Relaxed crystal structures

Rb2SnBr4Cl2 (I4/mmm), relaxed in HSEsol:
{"group": "I4/mmm", "cell": {"a": 7.45, "c": 10.338}, "sites": [["Rb", "4d", 0, 0.5, 0.25], ["Sn", "2a", 0, 0, 0], ["Br", "8h", 0.2456, 0.2456, 0], ["Cl", "4e", 0, 0, 0.2353]]}

RbSn2Br5 (I4/mcm), relaxed in HSEsol:
{"group": "I4/mcm", "cell": {"a": 8.277, "c": 14.918}, "sites": [["Rb", "4a", 0, 0, 0.25], ["Sn", "8h", 0.1752, 0.6752, 0], ["Br", "4c", 0, 0, 0], ["Br", "16l", 0.1615, 0.6615, 0.3683]]}

Cs2CaSnBr6 (P21/c), relaxed in HSEsol:
{"group": "P2_1/n", "cell": {"a": 7.93, "b": 8.141, "c": 11.436, "beta": 89.98}, "sites": [["Cs", "4e", 0.9857, 0.5527, 0.25], ["Sn", "2a", 0, 0, 0], ["Ca", "2d", 0, 0, 0.5], ["Br", "4e", 0.0602, 0.9943, 0.2532], ["Br", "4e", 0.7022, 0.7893, 0.0312], ["Br", "4e", 0.7911, 0.2958, 0.0315]]}

SnBrCl (Pnma), relaxed in HSEsol:
{"group": "Pnma", "cell": {"a": 7.853, "b": 4.398, "c": 9.483}, "sites": [["Sn", "4c", 0.24, 0.25, 0.0735], ["Cl", "4c", 0.1413, 0.25, 0.4303], ["Br", "4c", 0.0256, 0.25, 0.8404]]}

Ba2SnBr3Cl3 (Pnma), relaxed in HSEsol:
{"group": "Pnma", "cell": {"a": 8.155, "b": 13.714, "c": 9.443}, "sites": [["Sn", "4c", 0.3386, 0.25, 0.1234], ["Ba", "8d", 0.2571, 0.5816, 0.1303], ["Cl", "4c", 0.1497, 0.25, 0.4284], ["Cl", "8d", 0.1361, 0.593, 0.4426], ["Br", "4c", 0.0336, 0.25, 0.8298], ["Br", "8d", 0.0388, 0.5817, 0.8245]]}

Ba2SnBr6 (Pnma), relaxed in HSEsol:
{"group": "Pnma", "cell": {"a": 8.386, "b": 14.279, "c": 9.645}, "sites": [["Sn", "4c", 0.1827, 0.25, 0.1036], ["Ba", "8d", 0.2591, 0.5813, 0.1126], ["Br", "4c", 0.1501, 0.25, 0.4146], ["Br", "8d", 0.1454, 0.5946, 0.4303], ["Br", "4c", 0.0188, 0.25, 0.84], ["Br", "8d", 0.0155, 0.5835, 0.8406]]}

Ba2SnBr3Cl3 (P31m), relaxed in HSEsol:
{"group": "P31m", "cell": {"a": 8.056, "c": 4.657}, "sites": [["Sn", "1a", 0, 0, 0.36], ["Ba", "2b", "1/3", "2/3", -0.0079], ["Cl", "3c", 0.2468, 0, -0.0145], ["Br", "3c", 0.5911, 0, 0.4882]]}

Ba2SnBr3Cl3 (P212121), relaxed in HSEsol:
{"group": "P2_12_12_1", "cell": {"a": 8.181, "b": 13.723, "c": 9.489}, "sites": [["Sn", "4a", 0.3333, 0.5808, 0.3815], ["Ba", "4a", 0.2585, 0.2588, 0.3809], ["Ba", "4a", 0.2752, 0.9123, 0.3732], ["Cl", "4a", 0.1483, 0.9127, 0.6805], ["Cl", "4a", 0.138, 0.2658, 0.6925], ["Cl", "4a", 0.1432, 0.5685, 0.6934], ["Br", "4a", 0.0503, 0.91, 0.0787], ["Br", "4a", 0.0365, 0.2596, 0.0755], ["Br", "4a", 0.0183, 0.5788, 0.0705]]}

Ra2SnBr3Cl3 (Pnma), relaxed in HSEsol:
{"group": "Pnma", "cell": {"a": 8.386, "b": 13.895, "c": 9.62}, "sites": [["Sn", "4c", 0.3494, 0.25, 0.1258], ["Ra", "8d", 0.255, 0.5814, 0.1303], ["Cl", "4c", 0.1502, 0.25, 0.4225], ["Cl", "8d", 0.1331, 0.5964, 0.4457], ["Br", "4c", 0.0363, 0.25, 0.8284], ["Br", "8d", 0.0406, 0.5826, 0.8233]]}

Ra2SnBr3Cl3 (P31m), relaxed in HSEsol:
{"group": "P31m", "cell": {"a": 8.225, "c": 4.736}, "sites": [["Sn", "1a", 0, 0, 0.36], ["Ra", "2b", "1/3", "2/3", 0.0064], ["Cl", "3c", 0.2429, 0, 0.0023], ["Br", "3c", 0.5917, 0, 0.5029]]}

Ra2SnBr3Cl3 (P212121), relaxed in HSEsol:
{"group": "P2_12_12_1", "cell": {"a": 8.421, "b": 13.948, "c": 9.697}, "sites": [["Sn", "4a", 0.3449, 0.5803, 0.3816], ["Ra", "4a", 0.2547, 0.2616, 0.3811], ["Ra", "4a", 0.2776, 0.911, 0.3729], ["Cl", "4a", 0.1475, 0.9115, 0.6797], ["Cl", "4a", 0.1354, 0.2703, 0.6945], ["Cl", "4a", 0.1444, 0.5632, 0.6936], ["Br", "4a", 0.0585, 0.9085, 0.0782], ["Br", "4a", 0.0386, 0.2619, 0.0747], ["Br", "4a", 0.0165, 0.5776, 0.0643]]}

Ra2SnBr3Cl3 (P21/c), relaxed in HSEsol:
{"group": "P2_1/c", "cell": {"a": 13.932, "b": 9.615, "c": 8.355, "beta": 89.62}, "sites": [["Sn", "4e", 0.5791, 0.1549, 0.3541], ["Ra", "4e", 0.2587, 0.1328, 0.2637], ["Ra", "4e", 0.9106, 0.1236, 0.2668], ["Cl", "4e", 0.5708, 0.4352, 0.1484], ["Cl", "4e", 0.2656, 0.4433, 0.1372], ["Cl", "4e", 0.9136, 0.4336, 0.1434], ["Br", "4e", 0.5722, 0.8233, 0.0272], ["Br", "4e", 0.2637, 0.8271, 0.031], ["Br", "4e", 0.913, 0.8297, 0.0316]]}
